Relaxed crystal structures

NbFeAl (Imma), relaxed in r2SCAN:
{"group": "Imma", "cell": {"a": 5.069, "b": 4.893, "c": 7.03}, "sites": [["Nb", "4e", 0, 0.25, 0.1223], ["Fe", "4b", 0, 0, 0.5], ["Al", "4d", 0.25, 0.25, 0.75]]}

Zr6Fe9Al2Si (P63/mcm), relaxed in r2SCAN:
{"group": "P6_3/mcm", "cell": {"a": 8.72, "c": 8.234}, "sites": [["Zr", "12k", 0.3309, 0, 0.063], ["Si", "2b", 0, 0, 0], ["Al", "4d", "1/3", "2/3", 0], ["Fe", "6g", 0.8316, 0, 0.25], ["Fe", "12j", 0.6672, 0.1617, 0.25]]}

ScZrFe3Al (P63mc), relaxed in r2SCAN:
{"group": "P6_3mc", "cell": {"a": 5.06, "c": 8.244}, "sites": [["Zr", "2b", "1/3", "2/3", 0.064], ["Sc", "2b", "1/3", "2/3", 0.4393], ["Al", "2a", 0, 0, 0.0024], ["Fe", "6c", 0.8286, 0.1714, 0.2523]]}

ScZrFe2RuAl (Cmc21), relaxed in r2SCAN:
{"group": "Cmc2_1", "cell": {"a": 5.059, "b": 9.037, "c": 8.229}, "sites": [["Zr", "4a", 0, 0.3343, 0.063], ["Sc", "4a", 0, 0.334, 0.4348], ["Al", "4a", 0, 0.0009, -0.0023], ["Ru", "4a", 0, 0.8286, 0.2475], ["Fe", "8b", 0.7428, 0.0857, 0.248]]}

Zr3Fe5Al (P63/mcm), relaxed in r2SCAN:
{"group": "P6_3/mcm", "cell": {"a": 8.72, "c": 8.273}, "sites": [["Zr", "12k", 0.3314, 0, 0.0635], ["Fe", "2b", 0, 0, 0], ["Al", "4d", "1/3", "2/3", 0], ["Fe", "6g", 0.8325, 0, 0.25], ["Fe", "12j", 0.6672, 0.1626, 0.25]]}

Zr3Fe5Al (P63/mmc), relaxed in r2SCAN:
{"group": "P6_3/mmc", "cell": {"a": 5.049, "c": 24.756}, "sites": [["Zr", "4f", "1/3", "2/3", 0.0207], ["Zr", "4f", "1/3", "2/3", 0.1457], ["Zr", "4f", "1/3", "2/3", 0.8126], ["Fe", "2a", 0, 0, 0], ["Al", "4e", 0, 0, 0.1668], ["Fe", "12k", 0.8315, 0.663, 0.0825], ["Fe", "6h", 0.1713, 0.3426, 0.25]]}

Zr3Fe5Al (C2/m), relaxed in r2SCAN:
{"group": "C2/m", "cell": {"a": 8.72, "b": 15.103, "c": 5.08, "beta": 125.11}, "sites": [["Zr", "4i", 0.3719, 0, 0.1285], ["Zr", "8j", 0.3787, 0.3338, 0.1296], ["Fe", "2a", 0, 0, 0], ["Al", "4g", 0, 0.3339, 0], ["Fe", "2c", 0, 0, 0.5], ["Fe", "4h", 0, 0.3343, 0.5], ["Fe", "4f", 0.25, 0.25, 0.5], ["Fe", "8j", 0.2466, 0.0826, 0.494]]}
